Relaxed structures from a DFT study of F at the coincidence interface of Cu(111) with Ru(0001)

They can include metastable forms and reference structures, such as a clean host or a free molecule. Learned potentials proposed many of the starting structures, and made any amorphous part.

A periodic cell (Cu91FRu48), relaxed in r2SCAN with the first 25 atoms held:
140
Lattice="8.8487 2.1895 0 -6.3205 6.5684 0 0 0 23.3596" pbc="T T T"
Ru 1.865 1.82 19.224
Ru -0.64 2.51 19.224
Ru 6.286 2.876 19.211
Ru 3.736 3.631 19.201
Ru 1.248 4.398 19.211
Ru -1.245 5.075 19.206
Ru 5.706 5.415 19.201
Ru -3.764 5.81 19.211
Ru 3.176 6.228 19.201
Ru -6.305 6.564 19.224
Ru 0.625 6.946 19.206
Ru -1.931 7.631 19.206
Cu 0.414 1.442 21.442
Cu 3.009 1.428 21.478
Cu 5.542 1.465 21.459
Cu 1.751 3.516 21.503
Cu -0.872 3.696 21.478
Cu 6.797 3.752 21.503
Cu 0.398 5.747 21.459
Cu -4.779 5.815 21.503
Cu -2.171 5.871 21.459
Cu 1.633 7.959 21.478
Cu 4.341 3.645 21.597
Cu -3.459 3.742 21.597
Cu 2.886 5.696 21.597
Cu 1.666 0.739 0.165
Cu -2.136 2.925 0.209
Cu 0.378 2.898 0.163
Cu 2.95 2.902 0.21
Cu 5.511 2.893 0.226
Cu 8.002 2.89 0.168
Cu -3.413 5.145 0.221
Cu -0.894 5.104 0.18
Cu 1.629 5.055 0.224
Cu -2.107 7.303 0.182
Cu 0.406 7.255 0.185
Cu 2.913 7.266 0.212
Cu 4.194 5.093 0.268
Cu -0.879 2.167 2.235
Cu 1.643 2.186 2.232
Cu 0.363 4.359 2.245
Cu -5.923 6.555 2.241
Cu -3.404 6.578 2.244
Cu -0.876 6.553 2.246
Cu 4.193 2.18 2.252
Cu 6.731 2.159 2.256
Cu -2.155 4.373 2.252
Cu 2.91 4.362 2.272
Cu 5.456 4.358 2.272
Cu 1.653 6.543 2.263
Cu 4.179 6.559 2.275
Cu 0.377 1.447 4.29
Cu 5.44 1.443 4.303
Cu 2.901 1.46 4.286
Cu -3.417 3.63 4.316
Cu -0.906 3.637 4.294
Cu 1.628 3.643 4.295
Cu 4.177 3.639 4.308
Cu 6.712 3.626 4.309
Cu -4.677 5.821 4.302
Cu -2.161 5.83 4.297
Cu 0.372 5.823 4.309
Cu 2.904 5.82 4.328
Cu 1.655 8.008 4.315
Cu 1.638 0.69 6.32
Cu 0.325 2.935 6.321
Cu 2.893 2.937 6.328
Cu 5.441 2.909 6.349
Cu -2.176 7.287 6.335
Cu -2.168 2.884 6.369
Cu 7.973 2.899 6.373
Cu -3.422 5.082 6.366
Cu -0.914 5.107 6.353
Cu 1.614 5.104 6.376
Cu 4.169 5.095 6.38
Cu 0.376 7.286 6.363
Cu 2.908 7.278 6.385
Cu 1.535 2.148 8.2
Cu 4.151 2.189 8.32
Cu -0.906 2.146 8.448
Cu 6.694 2.188 8.415
Cu -2.161 4.303 8.395
Cu 0.331 4.428 8.446
Cu 2.876 4.462 8.41
Cu -3.418 6.526 8.434
Cu -0.934 6.594 8.389
Cu 1.638 6.598 8.448
Cu 5.387 4.334 8.471
Cu -5.93 6.549 8.463
Cu 4.183 6.549 8.46
F 2.369 2.648 9.963
Cu 5.328 1.661 10.392
Cu -1.997 5.603 10.428
Cu -0.833 3.534 10.477
Cu -4.688 5.752 10.536
Cu 0.323 6.243 10.483
Cu 1.613 8.223 10.538
Cu 0.424 1.442 10.594
Cu -3.379 3.613 10.555
Cu 6.646 3.703 10.553
Cu 4.093 3.79 10.626
Cu 2.903 5.99 10.576
Cu 3.093 0.977 10.742
Cu 1.388 4.203 10.75
Ru 1.482 0.369 12.823
Ru -1.026 1.068 12.81
Ru 0.827 2.871 12.849
Ru -1.718 3.637 12.824
Ru 5.295 4 12.842
Ru 0.201 5.404 12.838
Ru -2.328 6.211 12.845
Ru 4.609 6.559 12.836
Ru 2.119 7.255 12.829
Ru -0.382 7.99 12.808
Ru 3.402 2.196 12.887
Ru 2.762 4.703 12.866
Ru -0.634 2.531 14.944
Ru 6.325 2.892 14.93
Ru -1.264 5.081 14.93
Ru -3.789 5.816 14.939
Ru 0.638 6.906 14.922
Ru -1.885 7.646 14.933
Ru 2.531 8.732 14.947
Ru 1.898 1.807 14.958
Ru 3.8 3.638 14.983
Ru 1.272 4.355 14.959
Ru 5.687 5.452 14.955
Ru 3.168 6.182 14.972
Ru 3.369 2.166 17.108
Ru 0.836 2.903 17.107
Ru 7.79 3.258 17.098
Ru -1.685 3.627 17.103
Ru 5.266 3.985 17.119
Ru 2.732 4.732 17.124
Ru 0.204 5.462 17.082
Ru -2.311 6.183 17.08
Ru 4.643 6.549 17.119
Ru -4.842 6.912 17.103
Ru 2.102 7.282 17.102
Ru -0.423 8 17.081

A slab (Cu91FRu48), relaxed in r2SCAN with the first 25 atoms held:
140
Lattice="8.8487 2.1895 0 -6.3205 6.5684 0 0 0 34.05" pbc="T T F"
Ru 1.866 1.82 12.896
Ru -0.639 2.51 12.896
Ru 6.286 2.876 12.884
Ru 3.737 3.631 12.874
Ru 1.248 4.398 12.884
Ru -1.245 5.075 12.879
Ru 5.706 5.415 12.874
Ru -3.764 5.81 12.884
Ru 3.176 6.228 12.874
Ru -6.305 6.564 12.896
Ru 0.625 6.947 12.879
Ru -1.93 7.631 12.879
Cu 0.414 1.442 15.114
Cu 5.542 1.466 15.132
Cu 0.399 5.747 15.132
Cu -2.17 5.871 15.132
Cu 3.009 1.429 15.15
Cu 1.751 3.516 15.176
Cu -0.872 3.696 15.15
Cu 6.798 3.752 15.176
Cu -4.779 5.815 15.176
Cu 1.633 7.959 15.15
Cu 4.342 3.646 15.269
Cu -3.458 3.742 15.269
Cu 2.887 5.697 15.269
Ru 3.356 2.174 6.508
Ru 0.827 2.9 6.507
Ru 7.785 3.263 6.508
Ru -1.699 3.627 6.507
Ru 5.254 3.995 6.51
Ru 2.727 4.726 6.51
Ru 0.198 5.454 6.504
Ru -2.33 6.186 6.505
Ru 4.624 6.55 6.511
Ru -4.857 6.917 6.508
Ru 2.098 7.28 6.507
Ru -0.433 8.009 6.505
Ru 1.885 1.807 8.612
Ru -0.643 2.535 8.613
Ru 6.309 2.902 8.607
Ru 3.78 3.632 8.605
Ru 1.255 4.361 8.606
Ru -1.275 5.088 8.599
Ru 5.677 5.453 8.605
Ru -3.803 5.819 8.606
Ru 3.152 6.186 8.604
Ru 0.624 6.916 8.599
Ru -1.909 7.646 8.599
Ru 2.519 8.74 8.612
Ru 3.361 2.171 10.775
Ru 0.833 2.907 10.78
Ru 7.784 3.262 10.781
Ru -1.691 3.63 10.775
Ru 5.254 3.99 10.788
Ru 2.728 4.734 10.787
Ru 0.201 5.462 10.753
Ru -2.319 6.185 10.753
Ru 4.636 6.55 10.787
Ru -4.848 6.915 10.78
Ru 2.1 7.283 10.775
Ru -0.432 8.005 10.754
Cu 1.679 0.726 17.214
Cu 0.39 2.888 17.214
Cu 8.013 2.88 17.212
Cu -0.881 5.093 17.229
Cu 0.416 7.246 17.229
Cu -2.097 7.293 17.229
Cu -2.125 2.914 17.259
Cu 2.959 2.891 17.258
Cu 5.518 2.884 17.271
Cu 1.641 5.045 17.27
Cu -3.4 5.132 17.273
Cu 4.203 5.084 17.314
Cu 2.926 7.258 17.258
Cu -0.861 2.149 19.299
Cu 6.746 2.144 19.312
Cu 1.663 2.165 19.299
Cu 4.207 2.163 19.315
Cu 0.385 4.341 19.311
Cu 2.926 4.345 19.332
Cu 5.469 4.342 19.333
Cu -2.131 4.353 19.316
Cu -5.905 6.539 19.3
Cu -0.857 6.537 19.304
Cu 1.67 6.527 19.315
Cu 4.197 6.543 19.335
Cu -3.383 6.559 19.311
Cu 0.399 1.419 21.369
Cu 2.927 1.427 21.373
Cu 5.46 1.422 21.373
Cu -3.391 3.609 21.387
Cu -0.87 3.605 21.375
Cu 1.656 3.61 21.377
Cu 4.192 3.611 21.387
Cu 6.724 3.606 21.38
Cu -4.653 5.803 21.378
Cu -2.128 5.803 21.375
Cu 0.398 5.801 21.381
Cu 2.926 5.798 21.393
Cu 1.674 7.985 21.381
Cu 1.658 0.688 23.433
Cu 0.39 2.874 23.441
Cu 2.921 2.879 23.437
Cu 5.453 2.88 23.445
Cu 7.98 2.878 23.441
Cu -3.392 5.064 23.445
Cu -0.872 5.062 23.44
Cu 1.649 5.06 23.449
Cu 4.191 5.066 23.45
Cu -2.132 7.256 23.433
Cu 0.396 7.266 23.446
Cu -2.133 2.874 23.451
Cu 2.934 7.251 23.451
Cu -0.879 2.142 25.522
Cu 1.657 2.14 25.486
Cu 4.185 2.135 25.486
Cu 6.713 2.155 25.521
Cu -2.138 4.319 25.522
Cu 0.375 4.318 25.522
Cu 2.92 4.33 25.487
Cu 5.455 4.33 25.525
Cu -5.932 6.517 25.485
Cu -3.404 6.517 25.486
Cu -0.871 6.514 25.482
Cu 1.656 6.517 25.482
Cu 4.2 6.508 25.526
Cu 0.425 1.386 27.512
Cu 2.919 1.405 27.534
Cu 5.441 1.394 27.532
Cu 1.666 3.594 27.534
Cu 4.15 3.574 27.513
Cu -4.671 5.795 27.535
Cu -2.138 5.823 27.511
Cu 0.398 5.801 27.53
Cu 2.9 5.782 27.532
Cu 1.666 7.958 27.531
Cu 6.713 3.521 27.588
Cu -3.465 3.63 27.59
Cu -0.811 3.632 27.588
F -2.138 2.86 28.958

A slab (Cu91FRu48), relaxed in r2SCAN with the first 25 atoms held:
140
Lattice="8.8487 2.1895 0 -6.3205 6.5684 0 0 0 34.05" pbc="T T F"
Ru 1.866 1.82 12.896
Ru -0.639 2.51 12.896
Ru 6.286 2.876 12.884
Ru 3.737 3.631 12.874
Ru 1.248 4.398 12.884
Ru -1.245 5.075 12.879
Ru 5.706 5.415 12.874
Ru -3.764 5.81 12.884
Ru 3.176 6.228 12.874
Ru -6.305 6.564 12.896
Ru 0.625 6.947 12.879
Ru -1.93 7.631 12.879
Cu 0.414 1.442 15.114
Cu 5.542 1.466 15.132
Cu 0.399 5.747 15.132
Cu -2.17 5.871 15.132
Cu 3.009 1.429 15.15
Cu 1.751 3.516 15.176
Cu -0.872 3.696 15.15
Cu 6.798 3.752 15.176
Cu -4.779 5.815 15.176
Cu 1.633 7.959 15.15
Cu 4.342 3.646 15.269
Cu -3.458 3.742 15.269
Cu 2.887 5.697 15.269
Ru 3.357 2.173 6.507
Ru 0.828 2.9 6.507
Ru 7.785 3.263 6.508
Ru -1.699 3.627 6.507
Ru 5.254 3.994 6.51
Ru 2.727 4.726 6.51
Ru 0.198 5.454 6.504
Ru -2.33 6.185 6.505
Ru 4.625 6.549 6.51
Ru -4.856 6.917 6.508
Ru 2.098 7.28 6.507
Ru -0.433 8.009 6.504
Ru 1.885 1.807 8.612
Ru -0.643 2.534 8.612
Ru 6.309 2.902 8.606
Ru 3.78 3.632 8.605
Ru 1.255 4.361 8.605
Ru -1.274 5.088 8.599
Ru 5.677 5.453 8.605
Ru -3.803 5.819 8.606
Ru 3.152 6.186 8.604
Ru 0.624 6.916 8.599
Ru -1.908 7.646 8.599
Ru 2.519 8.74 8.612
Ru 3.361 2.171 10.775
Ru 0.833 2.907 10.78
Ru 7.785 3.262 10.781
Ru -1.691 3.63 10.775
Ru 5.254 3.99 10.788
Ru 2.728 4.734 10.787
Ru 0.201 5.462 10.753
Ru -2.319 6.185 10.753
Ru 4.636 6.55 10.787
Ru -4.848 6.915 10.78
Ru 2.1 7.283 10.775
Ru -0.432 8.005 10.754
Cu 1.682 0.729 17.212
Cu 0.393 2.889 17.213
Cu 8.016 2.883 17.214
Cu -0.879 5.095 17.23
Cu 0.419 7.249 17.229
Cu -2.094 7.295 17.23
Cu -2.122 2.916 17.258
Cu 2.962 2.894 17.257
Cu 5.521 2.887 17.268
Cu 1.644 5.048 17.27
Cu -3.396 5.135 17.27
Cu 4.206 5.087 17.315
Cu 2.929 7.26 17.257
Cu 6.75 2.15 19.308
Cu -0.855 2.154 19.3
Cu 1.67 2.17 19.3
Cu 4.213 2.168 19.313
Cu 0.391 4.344 19.307
Cu 2.932 4.349 19.332
Cu 5.474 4.347 19.331
Cu -2.127 4.357 19.317
Cu -5.898 6.544 19.299
Cu -0.852 6.542 19.304
Cu 1.676 6.532 19.316
Cu -3.378 6.562 19.31
Cu 4.203 6.551 19.333
Cu 0.409 1.429 21.37
Cu 2.938 1.432 21.374
Cu 5.468 1.427 21.372
Cu -3.386 3.616 21.386
Cu -0.86 3.614 21.376
Cu 1.664 3.616 21.379
Cu 4.2 3.617 21.384
Cu 6.732 3.612 21.376
Cu -4.645 5.812 21.385
Cu -2.12 5.809 21.376
Cu 0.407 5.803 21.375
Cu 2.935 5.806 21.387
Cu 1.679 7.997 21.374
Cu 1.672 0.705 23.439
Cu -2.122 2.885 23.441
Cu 0.403 2.887 23.446
Cu 2.93 2.886 23.44
Cu 5.463 2.884 23.436
Cu 7.991 2.891 23.441
Cu -3.381 5.07 23.442
Cu -0.856 5.073 23.445
Cu 1.666 5.072 23.448
Cu 4.192 5.07 23.448
Cu -2.116 7.262 23.439
Cu 0.408 7.262 23.436
Cu 2.928 7.263 23.442
Cu 4.199 2.144 25.484
Cu -0.86 2.16 25.515
Cu 1.666 2.161 25.513
Cu 6.724 2.152 25.483
Cu -2.113 4.33 25.513
Cu 0.402 4.337 25.528
Cu 2.918 4.332 25.517
Cu 5.455 4.334 25.487
Cu -5.917 6.526 25.48
Cu -3.39 6.528 25.478
Cu -0.851 6.518 25.512
Cu 1.655 6.52 25.513
Cu 4.197 6.528 25.482
Cu 0.403 1.378 27.516
Cu 2.939 1.407 27.529
Cu 5.457 1.427 27.528
Cu -3.4 3.601 27.53
Cu 4.207 3.599 27.53
Cu 6.713 3.595 27.53
Cu -4.653 5.794 27.527
Cu -2.158 5.812 27.514
Cu 2.963 5.813 27.517
Cu 1.67 7.994 27.529
Cu -0.91 3.577 27.588
Cu 1.714 3.576 27.59
Cu 0.404 5.849 27.589
F 0.4 4.333 28.995

A slab (Cu91FRu48), relaxed in r2SCAN with the first 25 atoms held:
140
Lattice="8.8487 2.1895 0 -6.3205 6.5684 0 0 0 34.05" pbc="T T F"
Ru 1.866 1.82 12.896
Ru -0.639 2.51 12.896
Ru 6.286 2.876 12.884
Ru 3.737 3.631 12.874
Ru 1.248 4.398 12.884
Ru -1.245 5.075 12.879
Ru 5.706 5.415 12.874
Ru -3.764 5.81 12.884
Ru 3.176 6.228 12.874
Ru -6.305 6.564 12.896
Ru 0.625 6.947 12.879
Ru -1.93 7.631 12.879
Cu 0.414 1.442 15.114
Cu 5.542 1.466 15.132
Cu 0.399 5.747 15.132
Cu -2.17 5.871 15.132
Cu 3.009 1.429 15.15
Cu 1.751 3.516 15.176
Cu -0.872 3.696 15.15
Cu 6.798 3.752 15.176
Cu -4.779 5.815 15.176
Cu 1.633 7.959 15.15
Cu 4.342 3.646 15.269
Cu -3.458 3.742 15.269
Cu 2.887 5.697 15.269
F 1.055 8.38 4.856
Ru 3.356 2.181 6.509
Ru 0.835 2.898 6.51
Ru 7.787 3.268 6.495
Ru -1.705 3.63 6.51
Ru 5.235 4.016 6.516
Ru 2.723 4.721 6.511
Ru 0.191 5.426 6.511
Ru -2.327 6.178 6.505
Ru 4.63 6.554 6.511
Ru -4.827 6.925 6.515
Ru 2.101 7.277 6.495
Ru -0.437 8.007 6.496
Ru 1.887 1.808 8.611
Ru -0.642 2.535 8.596
Ru 6.306 2.904 8.615
Ru 3.78 3.634 8.604
Ru 1.255 4.359 8.605
Ru -1.274 5.086 8.598
Ru 5.676 5.454 8.604
Ru -3.801 5.82 8.604
Ru 3.152 6.186 8.588
Ru 0.624 6.913 8.606
Ru -1.908 7.646 8.582
Ru 2.524 8.742 8.619
Ru -0.437 8.003 10.75
Ru 3.363 2.171 10.779
Ru 0.832 2.906 10.785
Ru 7.786 3.265 10.777
Ru -1.691 3.628 10.78
Ru 5.255 3.99 10.785
Ru 2.728 4.736 10.792
Ru 0.201 5.462 10.75
Ru -2.317 6.186 10.757
Ru 4.634 6.55 10.792
Ru -4.847 6.915 10.777
Ru 2.103 7.281 10.771
Cu 1.682 0.73 17.213
Cu 0.393 2.89 17.214
Cu 8.016 2.884 17.212
Cu -0.878 5.096 17.23
Cu 0.42 7.249 17.229
Cu -2.094 7.296 17.229
Cu -2.122 2.917 17.258
Cu 2.961 2.895 17.258
Cu 5.521 2.888 17.27
Cu 1.644 5.048 17.27
Cu -3.395 5.136 17.271
Cu 4.206 5.087 17.315
Cu 2.929 7.261 17.257
Cu -0.855 2.156 19.299
Cu 1.669 2.172 19.3
Cu 4.213 2.17 19.316
Cu 6.75 2.151 19.31
Cu 0.392 4.346 19.31
Cu 5.475 4.349 19.334
Cu -2.125 4.359 19.317
Cu 2.933 4.351 19.333
Cu -5.899 6.545 19.299
Cu -0.852 6.543 19.304
Cu 1.676 6.533 19.315
Cu -3.378 6.565 19.311
Cu 4.205 6.552 19.333
Cu 0.408 1.429 21.37
Cu 2.936 1.436 21.376
Cu 5.468 1.429 21.375
Cu -3.384 3.618 21.388
Cu -0.861 3.614 21.375
Cu 1.666 3.618 21.379
Cu 4.201 3.619 21.387
Cu 6.733 3.613 21.379
Cu -4.645 5.814 21.38
Cu -2.121 5.811 21.376
Cu 0.406 5.806 21.376
Cu 2.937 5.808 21.387
Cu 1.679 7.995 21.375
Cu 1.669 0.7 23.441
Cu -2.123 2.886 23.445
Cu 0.403 2.886 23.441
Cu 2.932 2.889 23.444
Cu 5.463 2.887 23.444
Cu 7.992 2.886 23.441
Cu -3.387 5.078 23.444
Cu -0.86 5.076 23.44
Cu 1.668 5.077 23.444
Cu 4.197 5.077 23.449
Cu -2.123 7.268 23.44
Cu 0.406 7.266 23.44
Cu 2.935 7.268 23.445
Cu -0.862 2.149 25.5
Cu 6.723 2.15 25.5
Cu 1.666 2.151 25.5
Cu 4.194 2.15 25.5
Cu -2.126 4.34 25.5
Cu 0.401 4.339 25.499
Cu 2.93 4.34 25.503
Cu 5.459 4.339 25.503
Cu -5.917 6.53 25.5
Cu -3.39 6.53 25.5
Cu -0.862 6.529 25.498
Cu 1.667 6.529 25.5
Cu 4.195 6.53 25.503
Cu 0.402 1.417 27.543
Cu 2.93 1.418 27.542
Cu 5.459 1.417 27.542
Cu -3.39 3.607 27.544
Cu -0.862 3.607 27.542
Cu 1.666 3.607 27.543
Cu 4.195 3.607 27.544
Cu 6.723 3.606 27.544
Cu -4.654 5.797 27.543
Cu -2.126 5.797 27.541
Cu 0.402 5.796 27.541
Cu 2.931 5.797 27.544
Cu 1.666 7.986 27.542

A slab (Cu90FRu48), relaxed in r2SCAN with the first 25 atoms held:
139
Lattice="8.8487 2.1895 0 -6.3205 6.5684 0 0 0 34.05" pbc="T T F"
Ru 1.866 1.82 12.896
Ru -0.639 2.51 12.896
Ru 6.286 2.876 12.884
Ru 3.737 3.631 12.874
Ru 1.248 4.398 12.884
Ru -1.245 5.075 12.879
Ru 5.706 5.415 12.874
Ru -3.764 5.81 12.884
Ru 3.176 6.228 12.874
Ru -6.305 6.564 12.896
Ru 0.625 6.947 12.879
Ru -1.93 7.631 12.879
Cu 0.414 1.442 15.114
Cu 5.542 1.466 15.132
Cu 0.399 5.747 15.132
Cu -2.17 5.871 15.132
Cu 3.009 1.429 15.15
Cu 1.751 3.516 15.176
Cu -0.872 3.696 15.15
Cu 6.798 3.752 15.176
Cu -4.779 5.815 15.176
Cu 1.633 7.959 15.15
Cu 4.342 3.646 15.269
Cu -3.458 3.742 15.269
Cu 2.887 5.697 15.269
Ru 3.356 2.173 6.508
Ru 0.827 2.9 6.508
Ru 7.784 3.262 6.508
Ru -1.699 3.626 6.508
Ru 5.254 3.994 6.51
Ru 2.726 4.726 6.51
Ru 0.198 5.454 6.504
Ru -2.33 6.185 6.504
Ru 4.624 6.549 6.511
Ru -4.857 6.917 6.508
Ru 2.098 7.279 6.507
Ru -0.433 8.009 6.504
Ru 1.885 1.807 8.612
Ru -0.643 2.534 8.613
Ru 6.309 2.902 8.607
Ru 3.78 3.632 8.605
Ru 1.255 4.361 8.606
Ru -1.275 5.087 8.599
Ru 5.677 5.452 8.605
Ru -3.803 5.818 8.606
Ru 3.152 6.185 8.604
Ru 0.624 6.916 8.599
Ru -1.909 7.646 8.599
Ru 2.519 8.74 8.612
Ru 3.361 2.171 10.775
Ru 0.832 2.906 10.78
Ru 7.785 3.262 10.781
Ru -1.692 3.63 10.775
Ru 5.254 3.989 10.788
Ru 2.728 4.734 10.787
Ru 0.201 5.462 10.753
Ru -2.319 6.185 10.753
Ru 4.636 6.55 10.787
Ru -4.848 6.915 10.78
Ru 2.099 7.283 10.775
Ru -0.433 8.005 10.753
Cu 1.682 0.73 17.212
Cu 0.393 2.89 17.214
Cu 8.015 2.884 17.213
Cu -0.877 5.097 17.228
Cu -2.095 7.297 17.231
Cu 0.419 7.25 17.23
Cu -2.122 2.917 17.259
Cu 2.96 2.894 17.258
Cu 5.52 2.889 17.269
Cu 1.644 5.048 17.27
Cu -3.395 5.136 17.272
Cu 4.207 5.087 17.314
Cu 2.929 7.261 17.257
Cu -0.856 2.156 19.3
Cu 1.667 2.169 19.302
Cu 4.212 2.169 19.316
Cu 6.747 2.152 19.311
Cu 0.391 4.345 19.31
Cu 5.475 4.349 19.334
Cu -2.123 4.358 19.318
Cu 2.933 4.351 19.331
Cu -5.901 6.544 19.299
Cu -0.854 6.543 19.304
Cu 1.673 6.533 19.313
Cu -3.38 6.563 19.311
Cu 4.203 6.551 19.33
Cu 0.404 1.428 21.375
Cu 2.935 1.434 21.375
Cu 5.463 1.43 21.377
Cu -3.383 3.623 21.383
Cu -0.858 3.614 21.382
Cu 1.666 3.617 21.374
Cu 4.2 3.621 21.385
Cu 6.732 3.616 21.382
Cu -4.647 5.814 21.38
Cu -2.122 5.815 21.378
Cu 0.404 5.807 21.375
Cu 2.935 5.81 21.382
Cu 1.676 7.998 21.373
Cu 1.671 0.699 23.436
Cu -2.124 2.893 23.44
Cu 0.416 2.881 23.449
Cu 2.935 2.884 23.439
Cu 5.459 2.886 23.445
Cu -3.386 5.083 23.445
Cu -0.863 5.079 23.44
Cu 1.665 5.075 23.433
Cu 4.197 5.08 23.439
Cu 0.399 7.267 23.435
Cu 2.929 7.268 23.438
Cu 7.98 2.881 23.452
Cu -2.125 7.267 23.453
Cu 1.691 2.133 25.524
Cu 4.194 2.137 25.521
Cu 6.698 2.137 25.529
Cu -0.864 2.156 25.477
Cu 0.388 4.347 25.483
Cu 2.925 4.339 25.477
Cu 5.463 4.343 25.48
Cu -2.126 4.374 25.524
Cu -5.918 6.539 25.482
Cu -3.374 6.523 25.529
Cu -0.878 6.524 25.526
Cu 1.663 6.535 25.479
Cu 4.202 6.539 25.489
Cu 0.385 1.421 27.531
Cu -3.397 3.606 27.498
Cu -0.853 3.598 27.497
Cu 1.657 3.623 27.521
Cu 6.729 3.634 27.525
Cu 4.19 3.652 27.499
Cu -4.704 5.787 27.494
Cu 0.449 5.785 27.492
Cu 2.936 5.804 27.532
Cu 1.667 7.994 27.53
Cu 2.868 1.433 27.588
Cu 5.513 1.434 27.589
F -2.13 7.402 28.871

A slab (Cu91FRu48), relaxed in r2SCAN with the first 25 atoms held:
140
Lattice="8.8487 2.1895 0 -6.3205 6.5684 0 0 0 34.05" pbc="T T F"
Ru 1.866 1.82 12.896
Ru -0.639 2.51 12.896
Ru 6.286 2.876 12.884
Ru 3.737 3.631 12.874
Ru 1.248 4.398 12.884
Ru -1.245 5.075 12.879
Ru 5.706 5.415 12.874
Ru -3.764 5.81 12.884
Ru 3.176 6.228 12.874
Ru -6.305 6.564 12.896
Ru 0.625 6.947 12.879
Ru -1.93 7.631 12.879
Cu 0.414 1.442 15.114
Cu 5.542 1.466 15.132
Cu 0.399 5.747 15.132
Cu -2.17 5.871 15.132
Cu 3.009 1.429 15.15
Cu 1.751 3.516 15.176
Cu -0.872 3.696 15.15
Cu 6.798 3.752 15.176
Cu -4.779 5.815 15.176
Cu 1.633 7.959 15.15
Cu 4.342 3.646 15.269
Cu -3.458 3.742 15.269
Cu 2.887 5.697 15.269
F -0.477 7.958 4.515
Ru 3.334 2.174 6.52
Ru 0.827 2.899 6.502
Ru 7.795 3.281 6.522
Ru -1.698 3.629 6.509
Ru 5.255 4.016 6.522
Ru 2.729 4.724 6.511
Ru 0.211 5.433 6.516
Ru -2.351 6.174 6.517
Ru 4.624 6.548 6.504
Ru -4.859 6.916 6.508
Ru 2.117 7.269 6.519
Ru -0.433 8.009 6.454
Ru 1.888 1.809 8.605
Ru -0.643 2.531 8.607
Ru 6.308 2.898 8.605
Ru 3.78 3.634 8.614
Ru 1.252 4.363 8.598
Ru -1.274 5.086 8.608
Ru 5.676 5.45 8.598
Ru -3.799 5.819 8.598
Ru 3.15 6.189 8.597
Ru 0.621 6.921 8.596
Ru -1.903 7.648 8.595
Ru 2.522 8.74 8.62
Ru 3.363 2.168 10.772
Ru 0.833 2.907 10.784
Ru 7.782 3.261 10.78
Ru -1.691 3.63 10.778
Ru 5.256 3.988 10.787
Ru 2.728 4.735 10.79
Ru 0.202 5.465 10.751
Ru -2.318 6.187 10.751
Ru 4.636 6.55 10.791
Ru -4.847 6.915 10.784
Ru 2.098 7.282 10.773
Ru -0.433 8.005 10.753
Cu 1.682 0.729 17.214
Cu 0.393 2.89 17.214
Cu 8.016 2.883 17.212
Cu -0.877 5.095 17.229
Cu 0.42 7.249 17.229
Cu -2.094 7.296 17.229
Cu -2.122 2.916 17.259
Cu 2.962 2.895 17.257
Cu 5.521 2.888 17.27
Cu 1.644 5.048 17.271
Cu -3.395 5.135 17.271
Cu 4.206 5.087 17.315
Cu 2.93 7.261 17.258
Cu -0.854 2.154 19.3
Cu 1.67 2.171 19.299
Cu 4.214 2.169 19.315
Cu 6.751 2.15 19.31
Cu 0.392 4.344 19.31
Cu 5.475 4.348 19.333
Cu -2.124 4.358 19.317
Cu 2.933 4.35 19.333
Cu -5.899 6.544 19.3
Cu -0.852 6.542 19.303
Cu 1.676 6.533 19.315
Cu -3.377 6.564 19.31
Cu 4.206 6.55 19.334
Cu 0.409 1.427 21.37
Cu 2.936 1.435 21.376
Cu 5.468 1.427 21.374
Cu -3.383 3.617 21.387
Cu -0.86 3.613 21.375
Cu 1.667 3.617 21.379
Cu 4.201 3.617 21.387
Cu 6.733 3.612 21.379
Cu -4.644 5.812 21.38
Cu -2.12 5.81 21.376
Cu 0.407 5.805 21.375
Cu 2.937 5.807 21.387
Cu 1.679 7.994 21.376
Cu 1.67 0.699 23.441
Cu -2.122 2.884 23.445
Cu 0.404 2.885 23.441
Cu 2.933 2.887 23.445
Cu 5.463 2.885 23.444
Cu 7.992 2.885 23.441
Cu -3.386 5.077 23.444
Cu -0.859 5.075 23.44
Cu 1.669 5.076 23.444
Cu 4.198 5.076 23.449
Cu -2.122 7.267 23.44
Cu 0.407 7.265 23.44
Cu 2.936 7.266 23.445
Cu -0.861 2.148 25.5
Cu 1.667 2.149 25.5
Cu 4.195 2.149 25.5
Cu 6.724 2.148 25.499
Cu -2.125 4.338 25.5
Cu 0.402 4.338 25.499
Cu 2.931 4.338 25.503
Cu 5.46 4.337 25.503
Cu -5.917 6.528 25.5
Cu -3.389 6.529 25.499
Cu -0.861 6.528 25.497
Cu 1.668 6.528 25.5
Cu 4.196 6.528 25.503
Cu 0.403 1.416 27.543
Cu 2.931 1.416 27.542
Cu 5.46 1.416 27.541
Cu -3.389 3.606 27.544
Cu -0.861 3.605 27.542
Cu 1.667 3.606 27.543
Cu 4.196 3.605 27.544
Cu 6.724 3.605 27.543
Cu -4.653 5.796 27.543
Cu -2.125 5.795 27.541
Cu 0.403 5.795 27.541
Cu 2.931 5.795 27.544
Cu 1.667 7.984 27.542
